Relaxed structures from a DFT study of acetic acid adsorbed on Ge(100)-(2×1), with one Cl on each dimer atom

They can include metastable forms and reference structures, such as a clean host or a free molecule. Learned potentials proposed many of the starting structures, and made any amorphous part.

A slab (C2Cl8Ge56H20O2), relaxed in r2SCAN+rVV10 with the first 32 atoms held:
88
Lattice="11.3135 0 0 0 11.3135 0 0 0 32" pbc="T T F"
H 3.676 0.848 5.005
H 9.331 0.846 5
H 4.809 1.98 5.005
H 10.467 1.982 5
H 0.846 3.675 5
H 6.505 3.676 5.005
H 1.982 4.811 5
H 7.637 4.809 5.005
H 3.675 6.503 5
H 9.333 6.505 5.005
H 4.811 7.639 5
H 10.465 7.637 5.005
H 0.848 9.333 5.005
H 6.503 9.331 5
H 1.98 10.465 5.005
H 7.639 10.467 5
Ge 2.828 0 5.937
Ge 8.485 0 5.937
Ge 0 2.828 5.937
Ge 5.657 2.828 5.937
Ge 2.828 5.657 5.937
Ge 8.485 5.657 5.937
Ge 0 8.485 5.937
Ge 5.657 8.485 5.937
Ge 1.414 1.414 7.351
Ge 7.071 1.414 7.351
Ge 4.243 4.243 7.351
Ge 9.899 4.243 7.351
Ge 1.414 7.071 7.351
Ge 7.071 7.071 7.351
Ge 4.243 9.899 7.351
Ge 9.899 9.899 7.351
Ge 11.287 0.021 8.755
Ge 2.813 2.848 8.758
Ge 8.5 2.81 8.759
Ge 0.025 5.636 8.757
Ge 5.639 5.672 8.759
Ge 2.849 8.459 8.755
Ge 8.464 8.51 8.757
Ge 5.676 11.298 8.759
Ge 4.25 1.421 10.101
Ge 7.069 4.241 10.103
Ge 9.904 7.076 10.082
Ge 1.409 9.895 10.076
Ge 9.89 1.415 10.246
Ge 1.42 4.24 10.245
Ge 4.244 7.062 10.246
Ge 7.069 9.905 10.245
Ge 2.821 11.306 11.439
Ge 5.66 2.832 11.498
Ge 8.495 5.666 11.453
Ge 0.001 8.486 11.46
Ge 8.471 0.01 11.713
Ge 0.001 2.826 11.69
Ge 2.839 5.643 11.713
Ge 5.654 8.486 11.69
Ge 1.486 1.344 12.98
Ge 9.835 4.307 12.992
Ge 7.135 7.007 12.992
Ge 1.353 7.13 13.001
Ge 9.959 9.838 13.001
Ge 4.172 9.971 12.98
Ge 6.993 1.48 13.058
Ge 4.308 4.165 13.059
Ge 10.788 6.183 14.245
Ge 9.011 7.96 14.245
Ge 2.305 9.011 14.238
Ge 0.526 10.79 14.238
Ge 5.122 0.486 14.301
Ge 3.314 2.294 14.302
Ge 7.982 3.365 14.281
Ge 6.192 5.155 14.282
Cl 2.356 2.992 16.112
Cl 5.823 10.839 16.108
Cl 8.796 2.875 16.229
Cl 5.703 5.97 16.23
O 5.556 2.729 16.26
Cl 11.276 5.753 16.299
Cl 8.582 8.446 16.3
Cl 2.793 8.516 16.279
Cl 0.03 11.279 16.279
C 5.522 2.695 17.48
H 6.839 4.019 17.641
H 4.024 1.187 17.695
O 6.297 3.472 18.233
C 4.649 1.819 18.315
H 5.279 1.205 18.961
H 4.03 2.444 18.959

A slab (C2Cl8Ge56H20O2), relaxed in r2SCAN+rVV10 with the first 32 atoms held:
88
Lattice="11.3135 0 0 0 11.3135 0 0 0 32" pbc="T T F"
H 3.676 0.848 5.005
H 9.331 0.846 5
H 4.809 1.98 5.005
H 10.467 1.982 5
H 0.846 3.675 5
H 6.505 3.676 5.005
H 1.982 4.811 5
H 7.637 4.809 5.005
H 3.675 6.503 5
H 9.333 6.505 5.005
H 4.811 7.639 5
H 10.465 7.637 5.005
H 0.848 9.333 5.005
H 6.503 9.331 5
H 1.98 10.465 5.005
H 7.639 10.467 5
Ge 2.828 0 5.937
Ge 8.485 0 5.937
Ge 0 2.828 5.937
Ge 5.657 2.828 5.937
Ge 2.828 5.657 5.937
Ge 8.485 5.657 5.937
Ge 0 8.485 5.937
Ge 5.657 8.485 5.937
Ge 1.414 1.414 7.351
Ge 7.071 1.414 7.351
Ge 4.243 4.243 7.351
Ge 9.899 4.243 7.351
Ge 1.414 7.071 7.351
Ge 7.071 7.071 7.351
Ge 4.243 9.899 7.351
Ge 9.899 9.899 7.351
Ge 11.292 0.026 8.755
Ge 8.502 2.817 8.761
Ge 2.803 2.85 8.754
Ge 0.011 5.639 8.761
Ge 5.643 5.675 8.76
Ge 2.857 8.462 8.754
Ge 8.467 8.499 8.76
Ge 5.68 11.285 8.754
Ge 4.24 1.408 10.071
Ge 7.077 4.252 10.11
Ge 9.89 7.065 10.11
Ge 1.421 9.902 10.071
Ge 9.896 1.422 10.243
Ge 1.406 4.245 10.243
Ge 4.251 7.069 10.247
Ge 7.073 9.891 10.247
Ge 2.829 -0.001 11.448
Ge 5.649 2.814 11.442
Ge 0.015 8.492 11.442
Ge 8.475 5.667 11.522
Ge 8.487 0 11.688
Ge 11.301 2.841 11.709
Ge 2.828 5.654 11.688
Ge 5.669 8.473 11.716
Ge 1.477 1.351 12.986
Ge 7.003 1.478 12.986
Ge 4.311 4.168 12.977
Ge 1.349 7.138 12.987
Ge 9.973 9.83 12.977
Ge 4.179 9.963 12.991
Ge 9.83 4.312 13.065
Ge 7.129 7.012 13.096
Ge 5.128 0.523 14.239
Ge 3.348 2.301 14.236
Ge 2.305 9.013 14.239
Ge 0.527 10.793 14.237
Ge 7.944 3.325 14.288
Ge 6.138 5.111 14.301
Ge 10.816 6.197 14.29
Ge 9.03 8.003 14.3
Cl 8.497 2.457 16.197
Cl 0.364 5.647 16.201
Cl 5.196 5.552 16.194
O 8.403 5.738 16.225
Cl 8.587 8.946 16.193
Cl 0.088 0.016 16.277
Cl 5.596 0.005 16.278
Cl 2.811 2.741 16.276
Cl 2.823 8.545 16.278
C 8.412 5.726 17.447
H 9.721 4.393 17.502
H 6.92 7.214 17.764
O 9.208 4.915 18.14
C 7.574 6.574 18.343
H 6.991 5.927 19
H 8.229 7.175 18.974

A slab (Cl8Ge56H16), relaxed in r2SCAN+rVV10 with the first 32 atoms held:
80
Lattice="11.3135 0 0 0 11.3135 0 0 0 28" pbc="T T F"
H 3.676 0.848 5.005
H 9.331 0.846 5
H 4.809 1.98 5.005
H 10.467 1.982 5
H 0.846 3.675 5
H 6.505 3.676 5.005
H 1.982 4.811 5
H 7.637 4.809 5.005
H 3.675 6.503 5
H 9.333 6.505 5.005
H 4.811 7.639 5
H 10.465 7.637 5.005
H 0.848 9.333 5.005
H 6.503 9.331 5
H 1.98 10.465 5.005
H 7.639 10.467 5
Ge 2.828 0 5.937
Ge 8.485 0 5.937
Ge 0 2.828 5.937
Ge 5.657 2.828 5.937
Ge 2.828 5.657 5.937
Ge 8.485 5.657 5.937
Ge 0 8.485 5.937
Ge 5.657 8.485 5.937
Ge 1.414 1.414 7.351
Ge 7.071 1.414 7.351
Ge 4.243 4.243 7.351
Ge 9.899 4.243 7.351
Ge 1.414 7.071 7.351
Ge 7.071 7.071 7.351
Ge 4.243 9.899 7.351
Ge 9.899 9.899 7.351
Ge 11.294 0.019 8.757
Ge 2.81 2.848 8.757
Ge 8.504 2.809 8.757
Ge 0.019 5.638 8.757
Ge 5.638 5.676 8.758
Ge 2.848 8.466 8.757
Ge 8.466 8.504 8.758
Ge 5.676 11.294 8.758
Ge 4.243 1.415 10.094
Ge 7.071 4.243 10.093
Ge 9.9 7.071 10.093
Ge 1.415 9.9 10.093
Ge 9.9 1.415 10.242
Ge 1.415 4.243 10.242
Ge 4.243 7.072 10.242
Ge 7.071 9.9 10.242
Ge 2.829 0.001 11.467
Ge 5.657 2.829 11.467
Ge 8.485 5.657 11.467
Ge 0.001 8.486 11.466
Ge 8.486 0.001 11.696
Ge 0.001 2.829 11.696
Ge 2.829 5.657 11.696
Ge 5.657 8.486 11.696
Ge 1.478 1.352 13.009
Ge 7.009 1.479 13.009
Ge 4.307 4.181 13.009
Ge 9.838 4.307 13.008
Ge 7.135 7.009 13.009
Ge 1.352 7.135 13.008
Ge 9.963 9.837 13.008
Ge 4.181 9.964 13.009
Ge 5.136 0.524 14.262
Ge 3.353 2.308 14.262
Ge 7.965 3.353 14.262
Ge 6.181 5.136 14.262
Ge 10.793 6.181 14.261
Ge 9.009 7.965 14.261
Ge 2.307 9.008 14.262
Ge 0.523 10.792 14.262
Cl 5.652 0.011 16.285
Cl 2.839 2.824 16.285
Cl 8.488 2.835 16.282
Cl 0.002 5.66 16.282
Cl 5.663 5.659 16.282
Cl 2.826 8.486 16.283
Cl 8.489 8.487 16.282
Cl 0.001 11.311 16.283
